Relaxed structures: R3m GeTe(11-20) on R3m MoS2(0001)

4 cells of GeTe(11-20) on 11 of MoS2(0001), with [1-10-1] along [41-50]; the film is strained by −2.7% and −4.7% in the plane and +1.4% along its normal. The learned potential PET-MAD placed the film on the substrate, for up to three pairs of terminations. DFT then relaxed up to 6 Å on each side of the interface, with the rest of the substrate held and the rest of the film rigid, and the same atoms of each slab alone.

The interface (44 Ge, 44 Mo, 88 S and 44 Te atoms), relaxed in r2SCAN+rVV10:
220
Lattice="-1.5888 8.2555 0 -11.1214 -2.7519 0 0 0 60.48" pbc="T T F"
S -9.535 -1.825 7.24
S -11.123 0.927 7.24
S -7.946 0.927 7.24
S -4.768 0.927 7.24
S -1.591 0.927 7.24
S -9.535 3.678 7.24
S -6.357 3.678 7.24
S -3.18 3.678 7.24
S -7.946 6.43 7.24
S -4.768 6.43 7.24
S -1.591 6.43 7.24
Mo -9.535 0.009 8.795
Mo -6.358 0.009 8.795
Mo -3.18 0.009 8.795
Mo -0.003 0.009 8.795
Mo -11.124 2.76 8.795
Mo -7.946 2.76 8.795
Mo -4.769 2.76 8.795
Mo -1.591 2.76 8.795
Mo -9.535 5.512 8.795
Mo -6.358 5.512 8.795
Mo -3.18 5.512 8.795
S -9.535 -1.824 10.349
S -11.123 0.928 10.349
S -7.946 0.927 10.349
S -4.768 0.928 10.349
S -1.591 0.927 10.349
S -9.535 3.679 10.349
S -6.357 3.679 10.349
S -3.179 3.679 10.349
S -7.946 6.431 10.349
S -4.768 6.431 10.349
S -1.591 6.431 10.349
S -9.533 0 13.383
S -6.355 0 13.383
S -3.178 0 13.383
S 0 0 13.383
S -11.121 2.752 13.383
S -7.944 2.752 13.383
S -4.766 2.752 13.383
S -1.589 2.752 13.383
S -9.533 5.504 13.383
S -6.355 5.504 13.383
S -3.178 5.504 13.383
Mo -11.121 -0.917 14.938
Mo -7.944 -0.917 14.938
Mo -4.766 -0.917 14.938
Mo -9.533 1.835 14.938
Mo -6.355 1.835 14.938
Mo -3.178 1.835 14.938
Mo -11.121 4.586 14.938
Mo -7.944 4.586 14.938
Mo -4.766 4.586 14.938
Mo -1.589 4.586 14.938
Mo -3.178 7.338 14.938
S -9.533 0 16.493
S -6.355 0 16.493
S -3.178 0 16.493
S 0 0 16.493
S -11.121 2.752 16.493
S -7.944 2.752 16.493
S -4.766 2.752 16.493
S -1.589 2.752 16.493
S -9.533 5.504 16.493
S -6.355 5.504 16.493
S -3.178 5.504 16.493
S -11.121 -0.917 19.586
S -7.944 -0.917 19.586
S -4.766 -0.917 19.586
S -9.533 1.835 19.586
S -6.355 1.835 19.586
S -3.178 1.835 19.586
S -11.121 4.586 19.586
S -7.944 4.586 19.586
S -4.766 4.586 19.586
S -1.589 4.586 19.586
S -3.178 7.338 19.586
Mo -9.533 -1.835 21.14
Mo -11.122 0.917 21.14
Mo -7.944 0.917 21.14
Mo -4.766 0.917 21.14
Mo -1.589 0.917 21.14
Mo -9.533 3.669 21.14
Mo -6.355 3.669 21.14
Mo -3.178 3.669 21.14
Mo -7.944 6.421 21.14
Mo -4.766 6.421 21.14
Mo -1.589 6.421 21.14
S -11.121 -0.917 22.696
S -7.944 -0.917 22.696
S -4.766 -0.917 22.696
S -9.533 1.835 22.696
S -6.355 1.835 22.696
S -3.178 1.835 22.696
S -11.121 4.586 22.696
S -7.944 4.586 22.696
S -4.766 4.586 22.696
S -1.589 4.586 22.696
S -3.178 7.338 22.696
S -9.533 -1.833 25.744
S -11.123 0.915 25.742
S -7.95 0.914 25.724
S -4.764 0.926 25.725
S -1.581 0.925 25.739
S -9.537 3.671 25.731
S -6.346 3.671 25.73
S -3.175 3.67 25.741
S -7.951 6.412 25.729
S -4.767 6.424 25.725
S -1.588 6.426 25.738
Mo -11.121 -2.749 27.295
Mo -9.532 0.002 27.296
Mo -6.355 -0.003 27.268
Mo -3.179 0.007 27.277
Mo -11.123 2.749 27.289
Mo -7.937 2.751 27.272
Mo -4.765 2.754 27.293
Mo -1.589 2.755 27.298
Mo -9.534 5.502 27.295
Mo -6.359 5.504 27.281
Mo -3.179 5.508 27.285
S -7.925 0.923 28.824
S -4.777 0.909 28.831
S -9.521 3.654 28.824
S -7.943 6.426 28.847
S -4.777 6.435 28.813
S -1.59 6.42 28.849
S -9.532 -1.832 28.857
S -11.122 0.921 28.856
S -1.59 0.915 28.852
S -6.357 3.671 28.85
S -3.179 3.68 28.851
Te -9.174 0.362 32.106
Te -3.601 1.744 32.098
Te -9.969 4.538 32.112
Te -4.373 5.83 32.143
Ge -6.575 0.921 32.25
Ge -7.364 5.062 32.25
Ge -1.008 2.291 32.272
Ge -1.787 6.427 32.309
Ge -8.841 -1.813 34.031
Ge -3.274 -0.456 34.014
Ge -9.629 2.298 34.011
Ge -4.061 3.66 34.028
Te -5.982 -1.034 34.14
Te -6.772 3.086 34.135
Te -0.421 0.344 34.176
Te -1.205 4.443 34.171
Te -9.172 0.328 36.281
Te -3.611 1.682 36.295
Te -9.964 4.447 36.285
Te -4.404 5.822 36.284
Ge -6.521 0.775 36.396
Ge -0.963 2.151 36.403
Ge -7.315 4.896 36.396
Ge -1.755 6.277 36.401
Ge -8.836 -2.041 38.407
Te -5.982 -1.094 38.408
Ge -3.276 -0.665 38.407
Te -0.421 0.282 38.408
Ge -9.631 2.086 38.407
Te -6.777 3.034 38.408
Ge -4.07 3.462 38.407
Te -1.216 4.41 38.408
Te -9.16 0.282 40.526
Ge -6.453 0.711 40.525
Te -3.599 1.658 40.526
Ge -0.892 2.087 40.525
Te -9.954 4.41 40.526
Ge -7.247 4.838 40.525
Te -4.393 5.786 40.526
Ge -1.687 6.214 40.525
Ge -8.836 -2.041 42.642
Te -5.982 -1.094 42.644
Ge -3.276 -0.665 42.642
Te -0.421 0.282 42.644
Ge -9.631 2.086 42.642
Te -6.777 3.034 42.644
Ge -4.07 3.462 42.642
Te -1.216 4.41 42.644
Te -9.16 0.282 44.761
Ge -6.453 0.711 44.76
Te -3.599 1.658 44.761
Ge -0.892 2.087 44.76
Te -9.954 4.41 44.761
Ge -7.247 4.838 44.76
Te -4.393 5.786 44.761
Ge -1.687 6.214 44.76
Ge -8.836 -2.041 46.877
Te -5.982 -1.094 46.879
Ge -3.276 -0.665 46.877
Te -0.421 0.282 46.879
Ge -9.631 2.086 46.877
Te -6.777 3.034 46.879
Ge -4.07 3.462 46.877
Te -1.216 4.41 46.879
Ge -6.52 0.795 48.835
Ge -0.959 2.171 48.835
Ge -7.314 4.923 48.835
Ge -1.753 6.299 48.835
Te -9.173 0.303 48.981
Te -3.612 1.679 48.981
Te -9.967 4.431 48.981
Te -4.407 5.807 48.981
Te -5.982 -1.056 51.049
Te -0.422 0.32 51.049
Te -6.777 3.072 51.049
Te -1.216 4.448 51.049
Ge -8.806 -1.851 51.379
Ge -3.245 -0.475 51.379
Ge -9.6 2.277 51.379
Ge -4.039 3.653 51.379
Ge -6.527 0.929 52.884
Ge -0.966 2.305 52.884
Ge -7.321 5.057 52.884
Ge -1.761 6.433 52.884
Te -9.142 0.325 53.311
Te -3.581 1.701 53.311
Te -9.937 4.453 53.311
Te -4.376 5.829 53.311

The strained slab of R3m GeTe(11-20) alone (44 Ge and 44 Te atoms), relaxed in r2SCAN+rVV10:
88
Lattice="-1.5888 8.2555 0 -11.1214 -2.7519 0 0 0 34.56" pbc="T T F"
Te -9.102 0.401 6.647
Te -3.541 1.777 6.647
Te -9.896 4.529 6.647
Te -4.335 5.905 6.647
Ge -6.525 0.979 6.964
Ge -0.965 2.355 6.964
Ge -7.32 5.107 6.964
Ge -1.759 6.482 6.964
Ge -8.801 -1.796 8.576
Ge -3.24 -0.42 8.576
Ge -9.595 2.332 8.576
Ge -4.035 3.708 8.576
Te -5.944 -0.999 8.821
Te -0.384 0.377 8.821
Te -6.739 3.128 8.821
Te -1.178 4.504 8.821
Te -9.159 0.368 10.903
Te -3.598 1.744 10.903
Te -9.953 4.496 10.903
Te -4.392 5.872 10.903
Ge -6.51 0.826 11.047
Ge -0.949 2.202 11.047
Ge -7.304 4.954 11.047
Ge -1.744 6.33 11.047
Ge -8.82 -1.995 13.031
Te -5.966 -1.047 13.033
Ge -3.259 -0.619 13.031
Te -0.405 0.329 13.033
Ge -9.614 2.133 13.031
Te -6.76 3.081 13.033
Ge -4.053 3.509 13.031
Te -1.199 4.456 13.033
Ge -6.437 0.757 15.149
Ge -0.876 2.133 15.149
Ge -7.231 4.885 15.149
Ge -1.67 6.261 15.149
Te -9.143 0.329 15.15
Te -3.582 1.705 15.15
Te -9.938 4.456 15.15
Te -4.377 5.832 15.15
Ge -8.82 -1.995 17.267
Te -5.966 -1.047 17.268
Ge -3.259 -0.619 17.267
Te -0.405 0.329 17.268
Ge -9.614 2.133 17.267
Te -6.76 3.081 17.268
Ge -4.053 3.509 17.267
Te -1.199 4.456 17.268
Te -9.143 0.329 19.386
Ge -6.437 0.757 19.384
Te -3.582 1.705 19.386
Ge -0.876 2.133 19.384
Te -9.938 4.456 19.386
Ge -7.231 4.885 19.384
Te -4.377 5.832 19.386
Ge -1.67 6.261 19.384
Ge -8.82 -1.995 21.502
Te -5.966 -1.047 21.503
Ge -3.259 -0.619 21.502
Te -0.405 0.329 21.503
Ge -9.614 2.133 21.502
Te -6.76 3.081 21.503
Ge -4.053 3.509 21.502
Te -1.199 4.456 21.503
Ge -6.503 0.841 23.46
Ge -0.942 2.217 23.46
Ge -7.298 4.969 23.46
Ge -1.737 6.345 23.46
Te -9.156 0.35 23.605
Te -3.596 1.726 23.605
Te -9.951 4.478 23.605
Te -4.39 5.854 23.605
Te -5.966 -1.01 25.674
Te -0.405 0.366 25.674
Te -6.76 3.118 25.674
Te -1.2 4.494 25.674
Ge -8.789 -1.804 26.003
Ge -3.228 -0.428 26.003
Ge -9.583 2.324 26.003
Ge -4.023 3.7 26.003
Ge -6.511 0.975 27.508
Ge -0.95 2.351 27.508
Ge -7.305 5.103 27.508
Ge -1.744 6.479 27.508
Te -9.126 0.372 27.935
Te -3.565 1.748 27.935
Te -9.92 4.5 27.935
Te -4.359 5.875 27.935
